Relaxed structures: P63/mmc Li3As(0001) on P-4m2 Ga2AsP(100) [zincblende (110)]

5 cells of Li3As(0001) on 4 of Ga2AsP(100), with [1-100] along [010]; the film is strained by +4.0% and +2.4% in the plane and −0.1% along its normal. The learned potential PET-MAD placed the film on the substrate, for up to three pairs of terminations. DFT then relaxed up to 6 Å on each side of the interface, with the rest of the substrate held and the rest of the film rigid, and the same atoms of each slab alone.

The interface (54 As, 48 Ga, 90 Li and 24 P atoms), relaxed in r2SCAN+rVV10:
216
Lattice="-7.8245 0 0 -3.9122 -11.1223 0 0 0 60.48" pbc="T T F"
As -7.824 -10.952 7.684
As -3.912 -10.952 7.684
As -7.824 -5.391 7.684
As -3.912 -5.391 7.684
Ga -9.781 -6.575 8.419
Ga -5.869 -6.575 8.419
Ga -5.869 -1.014 8.419
Ga -1.956 -1.014 8.419
Ga -7.818 -9.688 9.805
Ga -3.906 -9.688 9.805
Ga -7.818 -4.126 9.805
Ga -3.906 -4.126 9.805
P -9.775 -8.339 9.953
P -5.863 -8.339 9.953
P -5.863 -2.777 9.953
P -1.951 -2.777 9.953
As -7.821 -11.084 11.845
As -3.908 -11.084 11.845
As -7.821 -5.523 11.845
As -3.908 -5.523 11.845
Ga -9.776 -6.972 11.903
Ga -5.864 -6.972 11.903
Ga -5.864 -1.411 11.903
Ga -1.952 -1.411 11.903
Ga -7.824 -9.683 13.83
Ga -3.912 -9.683 13.83
P -9.781 -8.342 13.83
P -5.868 -8.342 13.83
Ga -7.824 -4.122 13.83
Ga -3.912 -4.122 13.83
P -5.868 -2.781 13.83
P -1.956 -2.781 13.83
Ga -9.781 -7 15.786
Ga -5.868 -7 15.786
As -7.824 -5.561 15.786
As -3.912 -5.561 15.786
Ga -5.868 -1.439 15.786
Ga -1.956 -1.439 15.786
As -3.912 0 15.786
As 0 0 15.786
Ga -7.824 -9.683 17.743
Ga -3.912 -9.683 17.743
P -9.781 -8.342 17.743
P -5.868 -8.342 17.743
Ga -7.824 -4.122 17.743
Ga -3.912 -4.122 17.743
P -5.868 -2.781 17.743
P -1.956 -2.781 17.743
Ga -9.781 -7 19.699
Ga -5.868 -7 19.699
As -7.824 -5.561 19.699
As -3.912 -5.561 19.699
Ga -5.868 -1.439 19.699
Ga -1.956 -1.439 19.699
As -3.912 0 19.699
As 0 0 19.699
Ga -7.824 -9.683 21.655
Ga -3.912 -9.683 21.655
P -9.781 -8.342 21.655
P -5.868 -8.342 21.655
Ga -7.824 -4.122 21.655
Ga -3.912 -4.122 21.655
P -5.868 -2.781 21.655
P -1.956 -2.781 21.655
Ga -9.781 -7 23.611
Ga -5.868 -7 23.611
As -7.824 -5.561 23.611
As -3.912 -5.561 23.611
Ga -5.868 -1.439 23.611
Ga -1.956 -1.439 23.611
As -3.912 0 23.611
As 0 0 23.611
P -9.796 -8.397 25.505
P -5.858 -8.387 25.515
Ga -7.83 -4.065 25.51
P -5.853 -2.777 25.524
P -1.977 -2.766 25.545
Ga -7.826 -9.709 25.628
Ga -3.916 -9.742 25.637
Ga -3.913 -4.146 25.618
Ga -9.848 -7.101 27.44
Ga -5.821 -7.059 27.435
As -7.849 -5.687 27.371
Ga -5.936 -1.334 27.381
Ga -1.88 -1.323 27.417
As -3.906 -5.573 27.634
As -7.829 -11.106 27.658
As -3.9 -10.962 27.758
Ga -7.853 -3.912 28.931
P -5.902 -2.759 29.265
P -1.947 -2.682 29.367
P -9.668 -8.151 29.497
P -5.992 -8.212 29.453
Ga -3.904 -3.999 29.603
Ga -7.873 -9.735 29.775
Li -7.845 -6.658 30.064
Li -7.855 -1.204 30.122
Ga -3.91 -8.818 30.216
Li -5.272 -6.315 31.079
Li -5.241 -1.48 31.167
Li -9.14 -3.953 31.461
Li -2.371 -6.503 31.712
Li -6.377 -3.817 31.809
Li -2.383 -1.627 31.778
As -7.822 -10.637 32.135
Li -6.52 -8.392 32.081
As -3.825 -4.192 32.114
As -7.66 -5.973 32.422
Li -10.399 -10.569 32.457
As -3.947 -8.422 32.588
As -7.649 -1.694 32.58
Li -5.137 -10.678 33.421
Li -9.048 -8.291 33.425
Li -5.152 -6.106 33.598
Li -5.241 -1.856 33.668
Li -8.386 -3.861 33.785
Li -3.563 -4.008 34.817
Li -7.708 -10.565 34.853
Li -3.772 -8.446 35.028
Li -7.688 -6.212 34.952
Li -7.701 -1.555 35.028
Li -10.233 -10.605 36.205
As -5.009 -10.607 36.204
As -8.921 -8.382 36.204
Li -6.321 -8.38 36.205
As -5.009 -6.158 36.204
Li -2.408 -6.156 36.205
As -8.921 -3.933 36.204
Li -6.321 -3.931 36.205
As -5.009 -1.709 36.204
Li -2.409 -1.707 36.205
Li -7.638 -10.606 37.501
Li -3.726 -8.381 37.501
Li -7.638 -6.157 37.501
Li -3.726 -3.932 37.501
Li -7.638 -1.708 37.501
Li -5.025 -10.607 38.779
Li -8.938 -8.383 38.779
Li -5.025 -6.158 38.779
Li -8.938 -3.934 38.779
Li -5.025 -1.71 38.779
Li -10.253 -10.607 40.076
As -7.652 -10.604 40.076
Li -6.341 -8.382 40.076
As -3.74 -8.38 40.076
As -7.652 -6.155 40.076
Li -2.428 -6.158 40.076
Li -6.341 -3.933 40.076
As -3.74 -3.931 40.076
As -7.652 -1.706 40.076
Li -2.428 -1.709 40.076
Li -5.024 -10.605 41.371
Li -8.937 -8.381 41.371
Li -5.024 -6.157 41.371
Li -8.937 -3.932 41.371
Li -5.024 -1.708 41.371
Li -7.638 -10.605 42.653
Li -3.725 -8.381 42.653
Li -7.638 -6.157 42.653
Li -3.725 -3.932 42.653
Li -7.638 -1.708 42.653
Li -10.233 -10.605 43.948
As -5.009 -10.607 43.947
As -8.921 -8.382 43.947
Li -6.321 -8.38 43.948
As -5.009 -6.158 43.947
Li -2.408 -6.156 43.948
As -8.921 -3.933 43.947
Li -6.321 -3.931 43.948
As -5.009 -1.709 43.947
Li -2.409 -1.707 43.948
Li -7.638 -10.606 45.243
Li -3.726 -8.381 45.243
Li -7.638 -6.157 45.243
Li -3.726 -3.932 45.243
Li -7.638 -1.708 45.243
Li -5.025 -10.607 46.522
Li -8.938 -8.383 46.522
Li -5.025 -6.158 46.522
Li -8.938 -3.934 46.522
Li -5.025 -1.71 46.522
Li -10.253 -10.607 47.818
As -7.652 -10.604 47.818
Li -6.341 -8.382 47.818
As -3.74 -8.38 47.818
As -7.652 -6.155 47.818
Li -2.428 -6.158 47.818
Li -6.341 -3.933 47.818
As -3.74 -3.931 47.818
As -7.652 -1.706 47.818
Li -2.428 -1.709 47.818
Li -5.032 -10.606 49.117
Li -8.944 -8.381 49.117
Li -5.032 -6.157 49.117
Li -8.944 -3.932 49.117
Li -5.032 -1.708 49.117
Li -7.644 -10.609 50.345
Li -3.732 -8.385 50.345
Li -7.644 -6.16 50.345
Li -3.732 -3.936 50.345
Li -7.644 -1.712 50.345
Li -10.226 -10.607 51.603
Li -6.314 -8.383 51.603
Li -2.402 -6.158 51.603
Li -6.314 -3.934 51.603
Li -2.402 -1.709 51.603
As -4.999 -10.606 51.728
As -8.912 -8.382 51.728
As -4.999 -6.157 51.728
As -8.912 -3.933 51.728
As -4.999 -1.708 51.728
Li -7.635 -10.607 52.862
Li -3.723 -8.382 52.862
Li -7.635 -6.158 52.862
Li -3.723 -3.933 52.862
Li -7.635 -1.709 52.862

The strained slab of P63/mmc Li3As(0001) alone (30 As and 90 Li atoms), relaxed in r2SCAN+rVV10:
120
Lattice="-7.8245 0 0 -3.9122 -11.1223 0 0 0 35.84" pbc="T T F"
Li -5.027 -10.607 7.079
Li -8.923 -8.384 7.075
Li -5.043 -6.155 7.077
Li -8.931 -3.932 7.075
Li -5.039 -1.712 7.077
As -7.658 -10.607 8.21
As -3.747 -8.385 8.208
As -7.658 -6.159 8.211
As -3.747 -3.934 8.213
As -7.659 -1.71 8.206
Li -10.258 -10.606 8.324
Li -6.344 -8.383 8.332
Li -2.438 -6.162 8.317
Li -6.35 -3.933 8.34
Li -2.434 -1.708 8.319
Li -5.018 -10.601 9.58
Li -8.935 -8.38 9.58
Li -5.022 -6.151 9.581
Li -8.945 -3.936 9.58
Li -5.012 -1.709 9.581
Li -7.637 -10.602 10.812
Li -3.725 -8.376 10.809
Li -7.634 -6.156 10.814
Li -3.726 -3.929 10.815
Li -7.637 -1.706 10.809
Li -10.225 -10.599 12.109
As -5.001 -10.601 12.108
As -8.914 -8.376 12.108
Li -6.313 -8.374 12.109
As -5.001 -6.152 12.108
Li -2.401 -6.15 12.109
As -8.914 -3.927 12.108
Li -6.313 -3.925 12.109
As -5.001 -1.703 12.108
Li -2.401 -1.701 12.109
Li -7.63 -10.6 13.404
Li -3.718 -8.375 13.404
Li -7.63 -6.151 13.404
Li -3.718 -3.926 13.404
Li -7.63 -1.702 13.404
Li -5.018 -10.601 14.683
Li -8.93 -8.377 14.683
Li -5.018 -6.152 14.683
Li -8.93 -3.928 14.683
Li -5.018 -1.703 14.683
Li -10.245 -10.601 15.979
As -7.644 -10.598 15.979
Li -6.333 -8.376 15.979
As -3.732 -8.373 15.979
Li -2.421 -6.152 15.979
As -7.644 -6.149 15.979
Li -6.333 -3.927 15.979
As -3.732 -3.925 15.979
As -7.644 -1.7 15.979
Li -2.421 -1.703 15.979
Li -5.017 -10.599 17.275
Li -8.929 -8.375 17.275
Li -5.017 -6.15 17.275
Li -8.929 -3.926 17.275
Li -5.017 -1.702 17.275
Li -7.63 -10.599 18.556
Li -3.718 -8.375 18.556
Li -7.63 -6.15 18.556
Li -3.718 -3.926 18.556
Li -7.63 -1.702 18.556
Li -10.225 -10.599 19.852
As -5.001 -10.601 19.851
As -8.914 -8.376 19.851
Li -6.313 -8.374 19.852
As -5.001 -6.152 19.851
Li -2.401 -6.15 19.852
As -8.914 -3.927 19.851
Li -6.313 -3.925 19.852
As -5.001 -1.703 19.851
Li -2.401 -1.701 19.852
Li -7.63 -10.6 21.147
Li -3.718 -8.375 21.147
Li -7.63 -6.151 21.147
Li -3.718 -3.926 21.147
Li -7.63 -1.702 21.147
Li -5.018 -10.601 22.426
Li -8.93 -8.377 22.426
Li -5.018 -6.152 22.426
Li -8.93 -3.928 22.426
Li -5.018 -1.703 22.426
Li -10.245 -10.601 23.722
As -7.644 -10.598 23.722
Li -6.333 -8.376 23.722
As -3.732 -8.373 23.722
Li -2.421 -6.152 23.722
As -7.644 -6.149 23.722
Li -6.333 -3.927 23.722
As -3.732 -3.925 23.722
As -7.644 -1.7 23.722
Li -2.421 -1.703 23.722
Li -5.024 -10.6 25.021
Li -8.937 -8.375 25.021
Li -5.024 -6.151 25.021
Li -8.937 -3.926 25.021
Li -5.024 -1.702 25.021
Li -7.636 -10.603 26.249
Li -3.724 -8.379 26.249
Li -7.636 -6.154 26.249
Li -3.724 -3.93 26.249
Li -7.636 -1.705 26.249
Li -10.219 -10.601 27.507
Li -6.306 -8.376 27.507
Li -2.394 -6.152 27.507
Li -6.306 -3.928 27.507
Li -2.394 -1.703 27.507
As -4.992 -10.6 27.632
As -8.904 -8.376 27.632
As -4.991 -6.151 27.632
As -8.904 -3.927 27.632
As -4.992 -1.702 27.632
Li -7.627 -10.601 28.765
Li -3.715 -8.376 28.765
Li -7.627 -6.152 28.765
Li -3.715 -3.927 28.765
Li -7.627 -1.703 28.765

The interface (54 As, 48 Ga, 90 Li and 24 P atoms), relaxed in r2SCAN+rVV10:
216
Lattice="-7.8245 0 0 -3.9122 -11.1223 0 0 0 60.48" pbc="T T F"
P -9.78 -8.175 7.432
P -5.868 -8.175 7.432
P -5.868 -2.614 7.432
P -1.956 -2.614 7.432
Ga -7.826 -9.314 7.974
Ga -3.914 -9.314 7.974
Ga -7.826 -3.753 7.974
Ga -3.914 -3.753 7.974
Ga -9.775 -7.006 9.5
Ga -5.863 -7.006 9.5
As -7.82 -5.57 9.544
As -3.907 -5.57 9.544
Ga -5.863 -1.445 9.5
Ga -1.951 -1.445 9.5
As -7.82 -0.009 9.544
As -3.908 -0.009 9.544
Ga -7.823 -9.679 11.515
Ga -3.91 -9.679 11.515
P -9.779 -8.326 11.501
P -5.867 -8.326 11.501
Ga -7.823 -4.118 11.515
Ga -3.91 -4.118 11.515
P -5.867 -2.765 11.501
P -1.955 -2.765 11.501
Ga -9.781 -7 13.462
Ga -5.868 -7 13.462
As -7.824 -5.561 13.462
As -3.912 -5.561 13.462
Ga -5.868 -1.439 13.462
Ga -1.956 -1.439 13.462
As -3.912 0 13.462
As 0 0 13.462
Ga -7.824 -9.683 15.418
Ga -3.912 -9.683 15.418
P -9.781 -8.342 15.418
P -5.868 -8.342 15.418
Ga -7.824 -4.122 15.418
Ga -3.912 -4.122 15.418
P -5.868 -2.781 15.418
P -1.956 -2.781 15.418
Ga -9.781 -7 17.374
Ga -5.868 -7 17.374
As -7.824 -5.561 17.374
As -3.912 -5.561 17.374
Ga -5.868 -1.439 17.374
Ga -1.956 -1.439 17.374
As -3.912 0 17.374
As 0 0 17.374
Ga -7.824 -9.683 19.33
Ga -3.912 -9.683 19.33
P -9.781 -8.342 19.33
P -5.868 -8.342 19.33
Ga -7.824 -4.122 19.33
Ga -3.912 -4.122 19.33
P -5.868 -2.781 19.33
P -1.956 -2.781 19.33
Ga -9.781 -7 21.286
Ga -5.868 -7 21.286
As -7.824 -5.561 21.286
As -3.912 -5.561 21.286
Ga -5.868 -1.439 21.286
Ga -1.956 -1.439 21.286
As -3.912 0 21.286
As 0 0 21.286
Ga -7.824 -9.683 23.242
Ga -3.912 -9.683 23.242
P -9.781 -8.342 23.242
P -5.868 -8.342 23.242
Ga -7.824 -4.122 23.242
Ga -3.912 -4.122 23.242
P -5.868 -2.781 23.242
P -1.956 -2.781 23.242
Ga -5.861 -1.391 25.147
As -7.819 -11.075 25.221
As -3.925 -11.097 25.228
Ga -9.799 -6.999 25.177
As -7.82 -5.59 25.175
As -3.933 -5.566 25.207
Ga -1.97 -1.418 25.175
Ga -5.866 -7.044 25.26
P -5.867 -2.811 27.05
Ga -7.816 -4.136 27.105
P -1.964 -2.824 27.094
Ga -7.816 -9.658 27.223
Ga -3.956 -9.684 27.235
P -9.806 -8.35 27.152
Ga -3.924 -4.177 27.212
P -5.876 -8.301 27.31
Ga -5.921 -1.133 28.623
Ga -9.802 -6.557 28.65
Ga -1.971 -1.167 28.739
As -7.823 -5.372 29.145
As -7.871 -11.072 29.229
As -3.932 -11.017 29.349
As -3.949 -5.39 29.328
Ga -5.916 -6.942 29.373
Li -2.656 -3.782 31.069
Li -7.69 -1.9 31.202
Li -3.207 -7.843 31.342
Li -7.319 -10.002 31.373
Li -7.505 -5.21 31.507
As -5.871 -7.83 31.716
Li -4.483 -10.238 31.966
Li -4.743 -1.246 31.982
Li -4.633 -5.516 32.152
Li -8.421 -7.804 32.405
As -2.112 -1.308 32.415
As -6.087 -3.377 32.642
As -9.753 -9.975 32.66
As -9.813 -5.677 32.722
Li -8.659 -3.388 33.195
Li -3.551 -3.357 33.731
Li -6.998 -1.064 33.759
Li -7.522 -10.57 33.894
Li -2.925 -7.85 33.901
Li -7.256 -5.54 33.924
Li -5.882 -7.962 35.113
Li -1.905 -1.269 35.105
Li -9.875 -10.051 35.202
Li -2.062 -5.588 35.211
Li -5.96 -3.366 35.178
As -7.187 -10.11 36.435
Li -4.586 -10.107 36.437
Li -8.498 -7.883 36.437
As -3.274 -7.885 36.435
As -7.187 -5.661 36.435
Li -4.586 -5.659 36.437
Li -8.498 -3.434 36.437
As -3.274 -3.436 36.435
As -7.187 -1.212 36.435
Li -4.586 -1.21 36.437
Li -9.816 -10.109 37.732
Li -5.903 -7.884 37.732
Li -1.991 -5.66 37.732
Li -5.903 -3.435 37.732
Li -1.991 -1.211 37.732
Li -7.203 -10.11 39.011
Li -3.291 -7.886 39.011
Li -7.203 -5.661 39.011
Li -3.291 -3.437 39.011
Li -7.203 -1.212 39.011
As -9.83 -10.107 40.307
Li -4.606 -10.11 40.307
Li -8.518 -7.885 40.307
As -5.917 -7.882 40.307
Li -4.606 -5.661 40.307
As -2.005 -5.658 40.307
Li -8.518 -3.436 40.307
As -5.917 -3.434 40.307
Li -4.606 -1.212 40.307
As -2.005 -1.209 40.307
Li -7.202 -10.108 41.603
Li -3.29 -7.884 41.603
Li -7.202 -5.659 41.603
Li -3.29 -3.435 41.603
Li -7.202 -1.21 41.603
Li -9.815 -10.108 42.884
Li -5.903 -7.884 42.884
Li -1.991 -5.659 42.884
Li -5.903 -3.435 42.884
Li -1.991 -1.21 42.884
As -7.187 -10.11 44.178
Li -4.586 -10.107 44.179
Li -8.498 -7.883 44.179
As -3.274 -7.885 44.178
As -7.187 -5.661 44.178
Li -4.586 -5.659 44.179
Li -8.498 -3.434 44.179
As -3.274 -3.436 44.178
As -7.187 -1.212 44.178
Li -4.586 -1.21 44.179
Li -9.816 -10.109 45.474
Li -5.903 -7.884 45.474
Li -1.991 -5.66 45.474
Li -5.903 -3.435 45.474
Li -1.991 -1.211 45.474
Li -7.203 -10.11 46.753
Li -3.291 -7.886 46.753
Li -7.203 -5.661 46.753
Li -3.291 -3.437 46.753
Li -7.203 -1.212 46.753
As -9.83 -10.107 48.049
Li -4.606 -10.11 48.049
Li -8.518 -7.885 48.049
As -5.917 -7.882 48.049
Li -4.606 -5.661 48.049
As -2.005 -5.658 48.049
Li -8.518 -3.436 48.049
As -5.917 -3.434 48.049
Li -4.606 -1.212 48.049
As -2.005 -1.209 48.049
Li -7.209 -10.109 49.348
Li -3.297 -7.884 49.348
Li -7.209 -5.66 49.348
Li -3.297 -3.435 49.348
Li -7.21 -1.211 49.348
Li -9.821 -10.112 50.577
Li -5.909 -7.888 50.577
Li -1.997 -5.663 50.577
Li -5.909 -3.439 50.577
Li -1.997 -1.214 50.577
Li -4.58 -10.11 51.834
Li -8.492 -7.885 51.834
Li -4.58 -5.661 51.834
Li -8.492 -3.437 51.834
Li -4.58 -1.212 51.834
As -7.177 -10.109 51.959
As -3.264 -7.885 51.959
As -7.177 -5.66 51.959
As -3.264 -3.436 51.959
As -7.177 -1.211 51.959
Li -9.812 -10.11 53.093
Li -5.9 -7.885 53.093
Li -9.812 -5.661 53.093
Li -5.9 -3.436 53.093
Li -1.988 -1.212 53.093
